Relaxed structures from a DFT study of Cl substituting for Cu at the (211) twin boundary in θ-CuAl2

They can include metastable forms and reference structures, such as a clean host or a free molecule. Learned potentials proposed many of the starting structures, and made any amorphous part.

A periodic cell (96 Al, 1 Cl and 47 Cu atoms), relaxed in r2SCAN with the first 24 atoms held:
144
Lattice="6.8402 -4.8015 0 1.689 9.603 0 0 0 28.1067" pbc="T T T"
Cu 1.464 2.077 0.713
Cu 2.308 6.878 0.713
Al 4.456 -0.753 1.02
Al 5.3 4.048 1.02
Al 5.98 -3.622 1.318
Al 6.825 1.18 1.318
Al 1.536 -0.371 1.495
Al 2.381 4.43 1.495
Al 3.8 1.877 1.702
Al 4.644 6.678 1.702
Cu 6.787 -1.255 1.821
Cu 7.631 3.546 1.821
Cu 1.587 2.341 26.371
Cu 2.431 7.142 26.371
Al 5.429 0.671 26.752
Al 6.273 5.473 26.752
Al 0.71 0.084 27.033
Al 1.554 4.885 27.033
Al 2.979 -1.721 27.088
Al 3.823 3.08 27.088
Al 6.177 -1.979 27.387
Al 7.022 2.823 27.387
Cu 3.087 0.707 27.653
Cu 3.932 5.509 27.653
Cu 5.322 0.279 3.047
Cu 6.171 5.081 3.048
Al 1.443 2.027 3.245
Al 2.291 6.83 3.254
Al 5.302 -2.207 3.694
Al 3.002 -0.609 3.661
Al 6.144 2.595 3.692
Al 3.848 4.197 3.661
Al 7.632 -0.117 3.99
Al 8.477 4.687 3.996
Cu 3.792 1.72 4.22
Cu 4.641 6.523 4.22
Cu 2.281 3.167 5.367
Cu 3.128 7.972 5.376
Al 5.287 0.158 5.575
Al 6.13 4.979 5.585
Al 6.788 -2.491 5.912
Al 7.64 2.307 5.899
Al 2.286 0.7 6.022
Al 3.137 5.505 6.025
Al 3.792 -1.956 6.321
Al 4.643 2.852 6.299
Cu 7.637 -0.175 6.529
Cu 8.472 4.637 6.535
Cu 5.28 -3.51 7.698
Cu 6.133 1.284 7.663
Al 2.263 3.078 7.915
Al 3.109 7.882 7.914
Al 3.778 0.417 8.216
Al 4.63 5.23 8.236
Al 6.13 -1.186 8.332
Al 6.967 3.604 8.311
Al 0.752 0.958 8.686
Al 1.637 5.745 8.668
Cu 4.6 2.745 8.788
Cu 3.778 -2.024 8.851
Cu 2.218 -0.576 10.033
Cu 3.129 4.224 10.064
Al 5.224 -3.572 10.24
Al 6.141 1.173 10.169
Al 3.026 1.737 10.523
Al 0.764 3.323 10.548
Al 1.578 8.134 10.549
Al 3.956 6.633 10.582
Al 5.472 3.776 10.837
Al 4.56 -0.877 10.982
Cu 0.696 0.85 11.281
Cu 1.619 5.667 11.253
Cu 6.844 2.345 12.317
Cu 5.971 -2.423 12.358
Al 3.675 4.86 12.473
Al 2.199 -0.655 12.611
Al 4.626 1.515 12.573
Al 6.791 -0.142 12.812
Al 7.201 4.677 12.762
Al 5.38 6.721 13.104
Al 2.188 6.883 13.396
Cu 4.467 -0.623 13.638
Cl 2.651 3.145 13.582
Al 0.894 1.362 13.685
Cu 7.007 3.004 14.724
Cu 6.198 -1.843 14.83
Al 3.276 0.843 15.218
Al 4.073 5.692 15.165
Al 6.115 0.67 15.399
Al 2.554 8.544 15.446
Al 7.045 5.352 15.511
Al 1.492 3.758 15.679
Al 3.879 -1.789 15.835
Al 4.801 3.101 15.897
Cu 1.717 6.208 15.904
Cu 0.897 1.373 16.073
Cu 2.396 -0.223 17.225
Cu 3.226 4.617 17.165
Al 6.225 -1.929 17.42
Al 7.097 2.867 17.357
Al 4.764 0.661 17.743
Al 2.462 2.276 17.822
Al 5.578 5.459 17.77
Al 3.242 7.076 17.804
Al 0.059 0.164 18.127
Al 0.91 5.028 18.129
Cu 3.913 -1.68 18.372
Cu 4.769 3.143 18.387
Cu 5.424 -3.132 19.532
Cu 6.268 1.675 19.535
Al 2.422 -0.158 19.742
Al 3.25 4.66 19.719
Al 0.937 2.508 20.028
Al 1.766 7.3 20.035
Al 5.416 -0.661 20.155
Al 6.263 4.137 20.171
Al 3.916 1.974 20.457
Al 4.755 6.756 20.461
Cu 0.08 0.177 20.661
Cu 0.917 4.974 20.674
Cu 2.42 3.499 21.835
Cu 3.261 8.296 21.831
Al 5.419 -3.093 22.067
Al 6.273 1.716 22.071
Al 3.911 -0.456 22.387
Al 1.59 1.172 22.438
Al 4.759 4.35 22.391
Al 2.436 5.972 22.439
Al 6.912 -0.965 22.784
Al 7.756 3.845 22.785
Cu 3.925 2.017 22.993
Cu 4.768 6.816 22.997
Cu 5.405 0.561 24.186
Cu 6.253 5.364 24.192
Al 2.421 3.526 24.355
Al 3.266 8.329 24.353
Al 6.897 -3.376 24.62
Al 7.737 1.428 24.62
Al 4.535 -1.768 24.842
Al 5.379 3.035 24.838
Al 3.08 0.826 25.1
Al 3.921 5.623 25.097
Cu 6.909 -0.896 25.323
Cu 7.756 3.906 25.325

A periodic cell (96 Al, 1 Cl and 47 Cu atoms), relaxed in r2SCAN with the first 24 atoms held:
144
Lattice="6.8402 -4.8015 0 1.689 9.603 0 0 0 28.1067" pbc="T T T"
Cu 1.464 2.077 0.713
Cu 2.308 6.878 0.713
Al 4.456 -0.753 1.02
Al 5.3 4.048 1.02
Al 5.98 -3.622 1.318
Al 6.825 1.18 1.318
Al 1.536 -0.371 1.495
Al 2.381 4.43 1.495
Al 3.8 1.877 1.702
Al 4.644 6.678 1.702
Cu 6.787 -1.255 1.821
Cu 7.631 3.546 1.821
Cu 1.587 2.341 26.371
Cu 2.431 7.142 26.371
Al 5.429 0.671 26.752
Al 6.273 5.473 26.752
Al 0.71 0.084 27.033
Al 1.554 4.885 27.033
Al 2.979 -1.721 27.088
Al 3.823 3.08 27.088
Al 6.177 -1.979 27.387
Al 7.022 2.823 27.387
Cu 3.087 0.707 27.653
Cu 3.932 5.509 27.653
Cu 5.318 0.295 3.045
Cu 6.167 5.098 3.042
Al 1.446 2.048 3.248
Al 2.294 6.85 3.248
Al 5.301 -2.19 3.695
Al 3.001 -0.581 3.659
Al 6.138 2.613 3.683
Al 3.851 4.229 3.66
Al 7.627 -0.09 3.979
Al 8.474 4.712 3.984
Cu 3.791 1.753 4.217
Cu 4.642 6.554 4.222
Cu 2.284 3.213 5.365
Cu 3.121 8.007 5.367
Al 5.283 0.207 5.574
Al 6.138 5.027 5.583
Al 6.787 -2.438 5.907
Al 7.631 2.362 5.888
Al 2.27 0.745 6.002
Al 3.134 5.549 6.022
Al 3.789 -1.913 6.319
Al 4.641 2.919 6.305
Cu 7.624 -0.103 6.508
Cu 8.474 4.686 6.519
Cu 5.29 -3.444 7.703
Cu 6.111 1.368 7.661
Al 2.243 3.166 7.879
Al 3.122 7.956 7.928
Al 3.788 0.452 8.166
Al 4.636 5.318 8.225
Al 6.078 -1.098 8.266
Al 6.945 3.675 8.266
Al 1.601 5.821 8.648
Al 0.748 0.984 8.687
Cu 3.761 -1.945 8.855
Cu 4.605 2.822 8.852
Cu 3.122 4.327 10.008
Cu 2.204 -0.482 10.133
Al 5.303 -3.397 10.221
Al 6.093 1.282 10.213
Al 2.834 1.837 10.262
Al 1.64 8.137 10.433
Al 0.666 3.498 10.455
Al 4.022 6.662 10.631
Al 5.541 4.023 10.863
Al 4.548 -0.776 11.036
Cu 1.602 5.722 11.238
Cu 6.153 -2.336 12.285
Cu 6.896 2.486 12.265
Al 3.515 4.761 12.485
Al 7.689 4.796 12.526
Cl 2.864 2.364 12.637
Al 2.16 -0.879 12.678
Al 6.901 -0.102 12.911
Al 5.593 6.577 13.019
Al 5.01 1.72 13.531
Al 2.175 6.745 13.456
Cu 4.54 -0.691 13.634
Cu 5.561 4.164 13.642
Al 1.018 1.322 13.709
Cu 6.27 -1.99 14.806
Cu 7.078 2.692 14.841
Al 4.089 5.563 15.109
Al 3.282 0.716 15.285
Al 7.083 5.191 15.462
Al 2.586 8.399 15.471
Al 6.225 0.361 15.669
Al 1.615 3.563 15.667
Al 3.919 -1.912 15.815
Al 4.764 2.982 15.868
Cu 1.783 6.038 15.979
Cu 0.921 1.229 16.092
Cu 3.269 4.516 17.197
Cu 2.395 -0.35 17.251
Al 6.262 -2.056 17.417
Al 7.112 2.739 17.39
Al 5.639 5.355 17.723
Al 4.724 0.551 17.808
Al 2.433 2.165 17.907
Al 3.271 6.959 17.852
Al 0.068 0.043 18.163
Al 0.94 4.889 18.155
Cu 3.935 -1.796 18.371
Cu 4.776 3.044 18.365
Cu 5.436 -3.232 19.536
Cu 6.271 1.576 19.526
Al 3.274 4.571 19.737
Al 2.435 -0.24 19.758
Al 0.923 2.429 20.073
Al 1.766 7.232 20.059
Al 5.42 -0.759 20.176
Al 6.267 4.048 20.16
Al 3.921 1.895 20.471
Al 4.765 6.681 20.468
Cu 0.081 0.102 20.693
Cu 0.924 4.91 20.684
Cu 2.423 3.44 21.841
Cu 3.266 8.233 21.841
Al 5.428 -3.145 22.072
Al 6.272 1.663 22.065
Al 3.918 -0.501 22.392
Al 4.766 4.299 22.389
Al 1.601 1.108 22.456
Al 2.439 5.912 22.456
Al 6.911 -1.01 22.794
Al 7.751 3.789 22.796
Cu 3.929 1.973 23.002
Cu 4.774 6.772 22.998
Cu 5.41 0.53 24.19
Cu 6.249 5.33 24.197
Al 2.429 3.502 24.352
Al 3.274 8.302 24.353
Al 6.894 -3.391 24.623
Al 7.741 1.411 24.625
Al 4.535 -1.794 24.843
Al 5.382 3.005 24.843
Al 3.079 0.801 25.108
Al 3.916 5.604 25.105
Cu 6.913 -0.911 25.324
Cu 7.759 3.892 25.323

A periodic cell (96 Al and 48 Cu atoms), relaxed in r2SCAN with the first 24 atoms held:
144
Lattice="6.8402 -4.8015 0 1.689 9.603 0 0 0 28.1067" pbc="T T T"
Cu 1.464 2.077 0.713
Cu 2.308 6.878 0.713
Al 4.456 -0.753 1.02
Al 5.3 4.048 1.02
Al 5.98 -3.622 1.318
Al 6.825 1.18 1.318
Al 1.536 -0.371 1.495
Al 2.381 4.43 1.495
Al 3.8 1.877 1.702
Al 4.644 6.678 1.702
Cu 6.787 -1.255 1.821
Cu 7.631 3.546 1.821
Cu 1.587 2.341 26.371
Cu 2.431 7.142 26.371
Al 5.429 0.671 26.752
Al 6.273 5.473 26.752
Al 0.71 0.084 27.033
Al 1.554 4.885 27.033
Al 2.979 -1.721 27.088
Al 3.823 3.08 27.088
Al 6.177 -1.979 27.387
Al 7.022 2.823 27.387
Cu 3.087 0.707 27.653
Cu 3.932 5.509 27.653
Cu 5.321 0.286 3.055
Cu 6.169 5.089 3.05
Al 1.451 2.042 3.261
Al 2.296 6.844 3.26
Al 5.307 -2.201 3.703
Al 3 -0.591 3.674
Al 6.147 2.605 3.695
Al 3.846 4.212 3.675
Al 7.636 -0.103 4.001
Al 8.479 4.697 4.005
Cu 3.798 1.739 4.241
Cu 4.646 6.539 4.234
Cu 2.291 3.19 5.403
Cu 3.135 7.992 5.397
Al 5.292 0.196 5.596
Al 6.144 5.005 5.597
Al 6.799 -2.468 5.914
Al 7.641 2.342 5.907
Al 2.305 0.724 6.068
Al 3.15 5.529 6.055
Al 3.796 -1.929 6.34
Al 4.651 2.896 6.341
Cu 7.645 -0.126 6.543
Cu 8.489 4.666 6.555
Cu 5.296 -3.474 7.718
Cu 6.129 1.35 7.693
Al 2.289 3.113 7.956
Al 3.133 7.911 7.957
Al 6.033 -1.113 8.216
Al 3.769 0.473 8.283
Al 6.968 3.652 8.31
Al 4.635 5.275 8.286
Al 0.791 0.947 8.734
Al 1.635 5.774 8.696
Cu 3.774 -1.992 8.889
Cu 4.624 2.805 8.893
Cu 2.238 -0.528 10.133
Cu 3.153 4.246 10.149
Al 5.353 -3.447 10.246
Al 6.114 1.282 10.246
Al 0.671 3.425 10.332
Al 1.667 8.135 10.49
Al 3.054 1.718 10.646
Al 4.056 6.636 10.708
Al 5.587 4.002 10.916
Al 4.618 -0.805 11.03
Cu 1.626 5.697 11.271
Cu 6.253 -2.332 12.271
Cu 6.888 2.438 12.326
Cu 1.963 3.172 12.345
Al 2.302 -0.739 12.647
Al 3.588 4.805 12.647
Al 7.742 4.751 12.634
Al 6.933 -0.006 12.99
Al 4.478 1.941 13.035
Al 5.686 6.622 13.071
Al 2.278 6.917 13.38
Cu 4.627 -0.599 13.608
Al 1.139 1.367 13.629
Cu 5.603 4.157 13.672
Cu 6.26 -1.976 14.805
Cu 7.138 2.73 14.81
Al 1.927 3.563 15.076
Al 4.16 5.668 15.146
Al 3.286 0.802 15.165
Al 2.6 8.475 15.445
Al 7.099 5.235 15.467
Al 6.251 0.389 15.611
Al 3.927 -1.807 15.781
Al 4.806 2.973 15.771
Cu 1.794 6.029 15.894
Cu 0.917 1.327 16.038
Cu 3.233 4.5 17.088
Cu 2.403 -0.259 17.187
Al 7.133 2.766 17.346
Al 6.246 -2.001 17.375
Al 5.606 5.397 17.7
Al 4.719 0.606 17.757
Al 2.408 2.246 17.81
Al 3.266 6.993 17.777
Al 0.065 0.113 18.098
Al 0.942 4.917 18.092
Cu 3.909 -1.74 18.329
Cu 4.77 3.086 18.304
Cu 5.413 -3.186 19.498
Cu 6.266 1.621 19.48
Al 2.423 -0.188 19.711
Al 3.259 4.603 19.671
Al 0.91 2.47 20.028
Al 1.766 7.258 19.999
Al 5.408 -0.716 20.133
Al 6.246 4.087 20.126
Al 3.915 1.943 20.423
Al 4.745 6.714 20.427
Cu 0.07 0.135 20.636
Cu 0.915 4.944 20.642
Cu 2.414 3.47 21.806
Cu 3.253 8.264 21.801
Al 5.415 -3.118 22.039
Al 6.264 1.691 22.033
Al 3.909 -0.48 22.366
Al 1.581 1.138 22.425
Al 4.757 4.322 22.366
Al 2.425 5.941 22.423
Al 6.906 -0.983 22.766
Al 7.747 3.818 22.77
Cu 3.918 1.99 22.971
Cu 4.761 6.793 22.974
Cu 5.405 0.547 24.172
Cu 6.247 5.348 24.176
Al 2.42 3.512 24.335
Al 3.259 8.313 24.333
Al 6.895 -3.386 24.61
Al 7.74 1.418 24.611
Al 4.527 -1.781 24.826
Al 5.374 3.019 24.822
Al 3.076 0.812 25.09
Al 3.918 5.614 25.092
Cu 6.908 -0.904 25.314
Cu 7.752 3.898 25.317

A periodic cell (96 Al, 1 Cl and 47 Cu atoms), relaxed in r2SCAN with the first 24 atoms held:
144
Lattice="6.8402 -4.8015 0 1.689 9.603 0 0 0 28.1067" pbc="T T T"
Cu 1.464 2.077 0.713
Cu 2.308 6.878 0.713
Al 4.456 -0.753 1.02
Al 5.3 4.048 1.02
Al 5.98 -3.622 1.318
Al 6.825 1.18 1.318
Al 1.536 -0.371 1.495
Al 2.381 4.43 1.495
Al 3.8 1.877 1.702
Al 4.644 6.678 1.702
Cu 6.787 -1.255 1.821
Cu 7.631 3.546 1.821
Cu 1.587 2.341 26.371
Cu 2.431 7.142 26.371
Al 5.429 0.671 26.752
Al 6.273 5.473 26.752
Al 0.71 0.084 27.033
Al 1.554 4.885 27.033
Al 2.979 -1.721 27.088
Al 3.823 3.08 27.088
Al 6.177 -1.979 27.387
Al 7.022 2.823 27.387
Cu 3.087 0.707 27.653
Cu 3.932 5.509 27.653
Cu 5.326 0.29 3.052
Cu 6.169 5.094 3.052
Al 1.456 2.048 3.257
Al 2.299 6.852 3.259
Al 5.307 -2.195 3.702
Al 3.005 -0.581 3.667
Al 6.15 2.609 3.698
Al 3.851 4.223 3.667
Al 7.635 -0.094 3.996
Al 8.478 4.709 4.001
Cu 3.805 1.748 4.227
Cu 4.646 6.552 4.232
Cu 2.295 3.208 5.382
Cu 3.138 8.011 5.394
Al 5.295 0.213 5.601
Al 6.141 5.019 5.601
Al 6.799 -2.442 5.916
Al 7.641 2.361 5.911
Al 2.305 0.744 6.039
Al 3.149 5.541 6.042
Al 3.805 -1.906 6.336
Al 4.651 2.895 6.323
Cu 7.641 -0.118 6.536
Cu 8.483 4.688 6.545
Cu 5.299 -3.445 7.722
Cu 6.147 1.356 7.706
Al 2.293 3.146 7.931
Al 3.135 7.946 7.94
Al 6.143 -1.117 8.334
Al 3.8 0.505 8.257
Al 6.971 3.679 8.325
Al 4.641 5.301 8.264
Al 0.809 1.016 8.666
Al 1.654 5.811 8.663
Cu 3.796 -1.97 8.882
Cu 4.636 2.838 8.861
Cu 2.303 -0.515 10.061
Cu 3.151 4.289 10.073
Al 6.149 1.318 10.226
Al 5.297 -3.497 10.252
Al 0.81 3.418 10.528
Al 1.65 8.214 10.513
Al 3.132 1.82 10.657
Al 4 6.611 10.701
Al 4.653 -0.79 10.981
Al 5.491 3.985 10.991
Cu 0.797 0.931 11.219
Cu 1.645 5.739 11.226
Cu 6.121 -2.331 12.287
Cu 6.988 2.459 12.315
Al 2.33 -0.58 12.602
Al 3.134 4.136 12.647
Al 4.677 1.694 12.84
Al 7.854 4.735 12.933
Al 7.021 -0.083 12.951
Al 5.553 6.53 12.954
Al 1.542 2.03 13.317
Al 2.523 6.815 13.251
Cu 4.642 -0.703 13.542
Cu 5.482 4.074 13.535
Cu 6.28 -2.076 14.708
Al 3.249 0.7 14.995
Al 4.22 5.531 15.048
Al 2.714 8.561 15.239
Cl 6.681 2.377 15.395
Al 1.636 3.78 15.383
Al 7.114 5.31 15.47
Al 5.961 0.128 15.607
Al 4.342 2.94 15.7
Al 3.917 -1.887 15.752
Cu 2.004 6.219 15.799
Cu 0.999 1.355 15.887
Cu 2.415 -0.237 17.128
Cu 3.222 4.604 17.146
Al 6.272 -2.043 17.349
Al 7.215 2.884 17.679
Al 5.601 5.381 17.681
Al 4.665 0.64 17.791
Al 2.375 2.273 17.816
Al 3.216 7.087 17.793
Al 0.138 0.202 18.045
Al 0.912 4.932 18.089
Cu 3.907 -1.739 18.289
Cu 4.732 3.101 18.31
Cu 5.404 -3.199 19.47
Cu 6.228 1.599 19.502
Al 2.417 -0.199 19.69
Al 3.238 4.617 19.701
Al 0.897 2.462 20.027
Al 5.397 -0.735 20.121
Al 1.77 7.235 20.077
Al 6.215 4.092 20.165
Al 3.888 1.932 20.433
Al 4.75 6.728 20.426
Cu 0.06 0.126 20.626
Cu 0.901 4.927 20.655
Cu 2.399 3.454 21.821
Cu 3.256 8.268 21.813
Al 5.412 -3.133 22.03
Al 6.254 1.679 22.045
Al 3.913 -0.488 22.355
Al 1.577 1.128 22.424
Al 4.739 4.314 22.385
Al 2.423 5.927 22.439
Al 6.895 -1.002 22.774
Al 7.747 3.81 22.77
Cu 3.912 1.978 22.977
Cu 4.76 6.785 22.974
Cu 5.399 0.537 24.175
Cu 6.247 5.341 24.177
Al 2.414 3.502 24.34
Al 3.259 8.31 24.337
Al 6.893 -3.39 24.616
Al 7.735 1.415 24.617
Al 4.532 -1.791 24.819
Al 5.372 3.014 24.825
Al 3.07 0.806 25.097
Al 3.916 5.609 25.095
Cu 6.907 -0.906 25.317
Cu 7.75 3.893 25.318

A periodic cell (96 Al, 1 Cl and 47 Cu atoms), relaxed in r2SCAN with the first 24 atoms held:
144
Lattice="6.8402 -4.8015 0 1.689 9.603 0 0 0 28.1067" pbc="T T T"
Cu 1.464 2.077 0.713
Cu 2.308 6.878 0.713
Al 4.456 -0.753 1.02
Al 5.3 4.048 1.02
Al 5.98 -3.622 1.318
Al 6.825 1.18 1.318
Al 1.536 -0.371 1.495
Al 2.381 4.43 1.495
Al 3.8 1.877 1.702
Al 4.644 6.678 1.702
Cu 6.787 -1.255 1.821
Cu 7.631 3.546 1.821
Cu 1.587 2.341 26.371
Cu 2.431 7.142 26.371
Al 5.429 0.671 26.752
Al 6.273 5.473 26.752
Al 0.71 0.084 27.033
Al 1.554 4.885 27.033
Al 2.979 -1.721 27.088
Al 3.823 3.08 27.088
Al 6.177 -1.979 27.387
Al 7.022 2.823 27.387
Cu 3.087 0.707 27.653
Cu 3.932 5.509 27.653
Cu 5.316 0.298 3.048
Cu 6.161 5.098 3.043
Al 1.445 2.052 3.255
Al 2.288 6.855 3.252
Al 5.296 -2.19 3.692
Al 3 -0.572 3.666
Al 6.14 2.615 3.696
Al 3.841 4.229 3.669
Al 7.621 -0.085 3.993
Al 8.465 4.717 3.986
Cu 3.789 1.76 4.229
Cu 4.63 6.558 4.22
Cu 2.273 3.223 5.382
Cu 3.114 8.02 5.373
Al 5.275 0.23 5.594
Al 6.115 5.018 5.579
Al 6.782 -2.429 5.904
Al 7.612 2.375 5.913
Al 2.274 0.756 6.027
Al 3.12 5.557 6.032
Al 3.776 -1.894 6.303
Al 4.623 2.915 6.331
Cu 7.612 -0.089 6.533
Cu 8.456 4.696 6.525
Cu 5.247 -3.44 7.67
Cu 6.102 1.38 7.715
Al 2.259 3.173 7.925
Al 3.097 7.953 7.906
Al 6.054 -1.099 8.259
Al 3.756 0.529 8.251
Al 6.939 3.701 8.326
Al 4.597 5.316 8.257
Al 0.752 1.038 8.621
Al 1.603 5.836 8.679
Cu 3.746 -1.954 8.835
Cu 4.587 2.854 8.885
Cu 2.245 -0.49 10.009
Cu 3.084 4.305 10.074
Al 5.226 -3.464 10.195
Al 6.067 1.338 10.256
Al 0.698 3.481 10.421
Al 1.621 8.224 10.533
Al 3.102 1.827 10.714
Al 3.959 6.611 10.658
Al 4.568 -0.768 10.965
Al 5.435 4.029 10.981
Cu 0.725 1.008 11.133
Cu 1.575 5.771 11.253
Cu 6.013 -2.28 12.276
Cu 6.867 2.508 12.336
Al 2.198 -0.79 12.45
Al 3.256 4.506 12.639
Al 7.59 4.85 12.72
Al 6.734 0.059 12.818
Al 1.523 2.593 12.936
Al 5.431 6.614 13.024
Al 4.574 1.838 13.059
Al 2.284 6.911 13.407
Cu 4.502 -0.649 13.584
Cu 5.431 4.148 13.631
Cl 1.508 0.686 14.299
Cu 6.245 -1.981 14.744
Cu 7.129 2.819 14.809
Al 4.048 5.608 15.139
Al 3.572 0.795 15.39
Al 1.664 3.623 15.498
Al 6.945 5.261 15.499
Al 6.261 0.418 15.591
Al 3.9 -1.853 15.799
Al 4.819 3.058 15.822
Al 2.381 8.396 15.824
Cu 1.745 6.042 16.001
Al 6.305 -2.16 17.247
Cu 2.448 -0.321 17.244
Cu 3.245 4.507 17.19
Al 7.114 2.77 17.434
Al 2.423 2.142 17.731
Al 4.784 0.534 17.824
Al 5.592 5.358 17.772
Al 3.315 6.944 17.907
Al 0.155 0.113 18.132
Al 0.913 4.813 18.12
Cu 3.986 -1.787 18.367
Cu 4.773 3.036 18.359
Cu 5.476 -3.234 19.496
Cu 6.294 1.573 19.518
Al 2.467 -0.252 19.748
Al 3.288 4.572 19.714
Al 0.977 2.413 20.014
Al 1.78 7.235 20.063
Al 5.461 -0.786 20.178
Al 6.287 4.049 20.15
Al 3.926 1.888 20.444
Al 4.801 6.679 20.468
Cu 0.104 0.104 20.675
Cu 0.947 4.89 20.657
Cu 2.445 3.435 21.826
Cu 3.282 8.235 21.84
Al 5.447 -3.155 22.057
Al 6.29 1.649 22.053
Al 3.932 -0.504 22.377
Al 1.611 1.113 22.447
Al 4.785 4.302 22.376
Al 2.451 5.907 22.444
Al 6.929 -1.017 22.779
Al 7.767 3.787 22.784
Cu 3.945 1.97 22.986
Cu 4.787 6.769 22.996
Cu 5.417 0.527 24.181
Cu 6.262 5.327 24.191
Al 2.439 3.494 24.345
Al 3.284 8.3 24.352
Al 6.906 -3.394 24.618
Al 7.749 1.407 24.615
Al 4.541 -1.795 24.84
Al 5.384 3.003 24.838
Al 3.085 0.806 25.101
Al 3.924 5.601 25.101
Cu 6.918 -0.912 25.317
Cu 7.763 3.888 25.321

A periodic cell (96 Al, 1 Cl and 47 Cu atoms), relaxed in r2SCAN with the first 24 atoms held:
144
Lattice="6.8402 -4.8015 0 1.689 9.603 0 0 0 28.1067" pbc="T T T"
Cu 1.464 2.077 0.713
Cu 2.308 6.878 0.713
Al 4.456 -0.753 1.02
Al 5.3 4.048 1.02
Al 5.98 -3.622 1.318
Al 6.825 1.18 1.318
Al 1.536 -0.371 1.495
Al 2.381 4.43 1.495
Al 3.8 1.877 1.702
Al 4.644 6.678 1.702
Cu 6.787 -1.255 1.821
Cu 7.631 3.546 1.821
Cu 1.587 2.341 26.371
Cu 2.431 7.142 26.371
Al 5.429 0.671 26.752
Al 6.273 5.473 26.752
Al 0.71 0.084 27.033
Al 1.554 4.885 27.033
Al 2.979 -1.721 27.088
Al 3.823 3.08 27.088
Al 6.177 -1.979 27.387
Al 7.022 2.823 27.387
Cu 3.087 0.707 27.653
Cu 3.932 5.509 27.653
Cu 5.333 0.283 3.055
Cu 6.18 5.086 3.053
Al 1.456 2.037 3.252
Al 2.31 6.846 3.26
Al 5.318 -2.203 3.702
Al 3.009 -0.595 3.661
Al 6.161 2.604 3.7
Al 3.858 4.213 3.666
Al 7.654 -0.106 3.989
Al 8.494 4.688 4.001
Cu 3.812 1.735 4.221
Cu 4.665 6.537 4.233
Cu 2.306 3.184 5.377
Cu 3.168 7.992 5.395
Al 5.309 0.181 5.585
Al 6.165 4.992 5.602
Al 6.824 -2.485 5.895
Al 7.684 2.346 5.901
Al 2.325 0.723 6.036
Al 3.183 5.52 6.05
Al 3.831 -1.939 6.347
Al 4.653 2.879 6.318
Cu 0.838 4.668 6.532
Cu 1.673 9.453 6.556
Cu 6.17 1.357 7.632
Cu 5.32 -3.501 7.728
Al 2.319 3.121 7.936
Al 3.175 7.911 7.946
Al 6.174 -1.222 8.236
Al 3.822 0.47 8.254
Al 4.673 5.26 8.291
Al 7.026 3.637 8.381
Al 0.833 0.989 8.681
Al 1.713 5.789 8.691
Cu 3.821 -1.996 8.889
Cu 4.67 2.791 8.86
Al 6.124 0.854 9.951
Cu 2.324 -0.497 10.074
Cu 3.192 4.206 10.087
Al 5.364 -3.484 10.269
Al 0.822 3.412 10.542
Al 1.758 8.234 10.532
Al 3.987 6.677 10.742
Al 3.194 1.772 10.766
Al 4.548 -0.873 11.084
Al 5.373 4.366 11.139
Cu 0.813 0.937 11.296
Cu 1.715 5.676 11.269
Cl 6.286 2.288 11.685
Cu 6.128 -2.284 12.34
Al 2.265 -0.602 12.742
Al 3.129 4.158 12.7
Al 7.788 4.812 13.06
Al 5.531 6.672 13.082
Al 7.271 -0.236 13.201
Al 4.531 1.899 13.294
Al 2.286 6.866 13.309
Al 1.52 1.998 13.415
Cu 4.662 -0.554 13.613
Cu 5.357 4.312 13.731
Cu 7.027 2.871 14.734
Cu 6.152 -2.098 14.792
Al 3.168 0.807 15.208
Al 4.008 5.742 15.168
Al 2.537 8.44 15.405
Al 6.06 0.508 15.482
Al 1.571 3.617 15.57
Al 6.922 5.237 15.639
Al 3.872 -1.765 15.81
Al 4.685 3.065 15.811
Cu 1.636 6.096 15.826
Cu 0.818 1.256 15.949
Cu 2.306 -0.251 17.195
Cu 3.139 4.581 17.157
Al 7.025 2.792 17.333
Al 6.183 -2.012 17.367
Al 4.662 0.63 17.735
Al 2.337 2.226 17.841
Al 5.454 5.444 17.801
Al 3.155 7.044 17.783
Al 6.835 -4.692 18.122
Al 7.675 0.146 18.085
Cu 3.853 -1.688 18.35
Cu 4.681 3.102 18.333
Cu 5.359 -3.166 19.503
Cu 6.204 1.636 19.48
Al 2.36 -0.165 19.727
Al 3.187 4.635 19.699
Al 0.852 2.476 20.041
Al 1.7 7.282 20.02
Al 5.354 -0.697 20.15
Al 6.197 4.098 20.138
Al 3.862 1.95 20.445
Al 4.699 6.738 20.442
Cu 7.697 0.153 20.647
Cu 6.853 -4.654 20.661
Cu 2.371 3.481 21.818
Cu 3.216 8.274 21.815
Al 5.378 -3.107 22.048
Al 6.222 1.697 22.038
Al 3.871 -0.472 22.386
Al 1.55 1.149 22.424
Al 4.72 4.328 22.378
Al 2.391 5.95 22.425
Al 6.871 -0.977 22.775
Al 7.714 3.818 22.775
Cu 3.889 1.998 22.983
Cu 4.732 6.794 22.981
Cu 5.387 0.553 24.183
Cu 6.23 5.352 24.183
Al 2.398 3.518 24.339
Al 3.243 8.319 24.338
Al 6.882 -3.382 24.62
Al 7.724 1.42 24.622
Al 4.518 -1.78 24.821
Al 5.362 3.023 24.823
Al 3.062 0.812 25.095
Al 3.907 5.614 25.096
Cu 6.896 -0.901 25.319
Cu 7.743 3.901 25.318
